AlIn2AuO6 (P-1)

This crystal was built from Sc3AuO6 (P-1; itself a constructed crystal) by replacing 66.7% of the Sc by In in an ordered pattern, then replacing Sc by Al.

The geometry is from r2SCAN (500 eV cutoff) under symmetry constraints. Values from the hybrid HSE06 and PBEsol follow a separate relaxation.

Computing times, on virtual CPUs of a shared AMD EPYC server
Method | k-points | One run
r2SCAN | 8×5×4 | 80 s on 1 CPU
PBEsol | 8×5×4 | 54 s on 1 CPU
r2SCAN (second run) | 8×5×4 | 41 s on 1 CPU
HSE06 | 5×3×3 | 64 s on 1 CPU
r2SCAN0+SOC | 5×3×3 | 2.7 min on 4 CPUs
One run is the wall time to compute the 10-atom cell from scratch, at fixed geometry with those k-points, plus any analysis of its bands, orbitals and charges, which differs between methods. Semilocal runs correct the energies, forces and stresses of HSE06 and r2SCAN0+SOC for a coarse k-mesh, and a single run's time leaves them out.

A machine-learned potential finds that this structure, once disturbed, distorts and gains at least 11 meV per atom. The HSE06 k-mesh is coarse, which can put its gap about 0.05 eV off.

The crystal is triclinic (P-1). Its primitive cell in extended XYZ format, in Å:
10
Lattice="3.1871 -0.0453 -0.0223 0.054 5.2872 0.1395 1.3265 0.3516 6.6832" pbc="T T T"
O 0.655 0.945 1.642
O 3.913 4.649 5.158
O 0.754 3.525 0.695
O 3.814 2.068 6.106
O 2.188 1.397 3.658
O 2.38 4.197 3.142
Al 0.663 0.176 3.342
In 2.252 3.075 5.078
In 2.316 2.518 1.723
Au 0 0 0

Property | Method and value
Band gap (eV) | r2SCAN gives 2.24, HSE06 gives 3.42, PBEsol gives 1.65
Formation energy (eV/atom) | r2SCAN gives −1.707, HSE06 gives −1.493, PBEsol gives −1.556
Volume per atom (Å³) | r2SCAN gives 11.26, HSE06 gives 11.21, PBEsol gives 11.27
Mean static permittivity | r2SCAN gives 22.4, PBEsol gives 16.8

In r2SCAN the valence edge is mainly O p. r2SCAN0 typically makes a semiconductor's gap 0.7 eV too wide. The hybrid r2SCAN0+SOC in a DFT program disagrees on the band gap, giving 4.69 eV.

At 0 K, r2SCAN finds no imaginary vibration at the zone centre, though the machine-learned potential MACE-MPA-0 finds a vibration that is very soft or unstable.